Relaxed structures: InAs/In0.8125Ga0.1875As0.25P0.75 on InP(001)

Each layer is strained to the substrate's lattice, and an alloy is one quasirandom cell.

A superlattice of the two layers (As30Ga4In44P18), relaxed in r2SCAN:
96
Lattice="8.3226 0 0 0 8.3226 0 0 0 36.3745" pbc="T T T"
In 4.202 0.019 0.777
In 8.283 0.025 0.788
In 4.203 4.145 0.773
In 8.282 4.139 0.784
As 2.084 0.023 2.313
As 2.084 4.139 2.308
As 6.239 0.001 2.397
As 6.239 4.161 2.395
In 2.083 2.082 3.917
In 2.082 6.241 3.872
In 6.239 2.082 3.958
In 6.241 6.242 3.956
As 0.012 2.081 5.507
As 4.149 2.081 5.512
As 0.023 6.242 5.491
As 4.138 6.242 5.493
In 0.006 4.166 7.074
In 4.154 4.167 7.077
In 0.007 8.318 7.074
In 4.154 8.317 7.076
As 6.242 4.162 8.646
As 6.242 8.321 8.646
As 2.08 -0.001 8.655
As 2.08 4.161 8.655
In 2.08 2.08 10.225
In 6.241 2.08 10.226
In 2.08 6.241 10.225
In 6.242 6.241 10.225
As 0.004 2.08 11.803
As 4.157 2.08 11.803
As 0.003 6.241 11.799
As 4.158 6.241 11.797
In 0.012 4.163 13.377
In 4.149 4.164 13.377
In 0.011 8.319 13.375
In 4.149 8.318 13.375
As 6.242 4.162 14.928
As 6.242 8.32 14.927
As 2.08 4.174 14.976
As 2.08 8.307 14.972
In 2.079 2.077 16.532
In 6.242 2.079 16.491
In 6.243 6.242 16.496
In 2.079 6.243 16.583
As 4.18 2.076 18.078
As 8.303 2.076 18.082
As 4.203 6.243 18.115
As 8.28 6.243 18.118
In 4.236 0.016 19.674
In 8.247 0.016 19.679
In 4.23 4.141 19.665
In 8.253 4.142 19.67
As 2.083 4.178 21.14
As 2.082 8.302 21.142
P 6.239 4.065 21.233
P 6.239 0.091 21.255
Ga 6.241 2.089 22.595
In 6.235 6.227 22.639
In 2.082 2.079 22.661
In 2.089 6.24 22.728
P 4.281 2.088 23.983
P 8.202 2.089 23.977
P 8.297 6.229 24.137
P 4.188 6.229 24.166
In 8.258 0.049 25.505
In 4.228 0.062 25.528
In 8.296 4.106 25.544
In 4.188 4.092 25.566
As 2.071 0.099 27.02
P 2.07 4.062 27.019
P 6.254 0.096 27.054
P 6.252 4.068 27.05
Ga 2.028 2.129 28.402
Ga 6.291 2.085 28.36
In 6.245 6.241 28.412
In 2.08 6.201 28.466
As 4.179 2.093 29.687
P 8.3 2.094 29.692
P 4.194 6.236 29.9
P 8.292 6.237 29.9
In 4.225 0.031 31.304
In 8.262 0.067 31.264
In 4.237 4.135 31.323
In 8.249 4.101 31.283
As 2.071 0.018 32.762
P 6.255 0.12 32.848
As 2.071 4.146 32.765
P 6.255 4.049 32.872
Ga 6.245 2.079 34.241
In 6.255 6.252 34.217
In 2.081 2.082 34.328
In 2.069 6.244 34.298
P 4.289 2.08 35.641
P 8.197 2.08 35.646
P 4.185 6.245 35.707
P 8.299 6.245 35.732
